Cu3PBi (Pmm2)

Cu3PBi was modelled from Cu3PAs (Pmm2; itself a randomly generated crystal) by replacing As by Bi.

VASP relaxed the cell in PBEsol, with PBE PAW potentials (P, Cu, Bi_d), a 500 eV cutoff, Gaussian smearing of 0.1 eV. A copy was also relaxed with the machine-learned potential PET-OMat-S.

Computing times, on virtual CPUs of a shared server
Method | k-points | One run
PBEsol (VASP) | 10×10×7 | not given
SCAN (GPAW) | 10×10×7 | 3.8 min on 8 CPUs
PET-OMat-S | n/a | under 1 s on 1 CPU
One run is the wall time to compute the 5-atom cell from scratch, at fixed geometry with those k-points, plus any analysis of its bands, orbitals and charges, which differs between methods.

The cell's proportions changed by 51% as it relaxed. The density of states is a broadened average over interpolated bands, and can be 20% or more from the value at the Fermi level itself. The formation energy's elemental references include orthorhombic P.

The crystal is orthorhombic (Pmm2). Its primitive cell in POSCAR format:
Cu3PBi
1.0
3.8478 0 0
0 3.2544 0
0 0 6.9986
P Cu Bi
1 3 1
Direct
0 0.5 0.3834
0.5 0.5 0.1978
0 0 0.1466
0.5 0.5 0.5524
0.5 0 0.8638

Property | Method and value
Formation energy (eV/atom) | PBEsol gives 0.128, PET-OMat-S gives 0.134
Volume per atom (Å³) | PBEsol gives 17.53, PET-OMat-S gives 18.45
Bulk modulus (GPa) | PET-OMat-S gives 65
Density of states at E_F (states/eV per atom) | PBEsol gives 0.37
Highest phonon at Γ (cm⁻¹) | PET-OMat-S gives 363

It has no band gap in PBEsol.

At 0 K, local-orbital PBE in the program SIESTA finds almost no stiffness against one strain. In PBEsol it is unstable against its elements.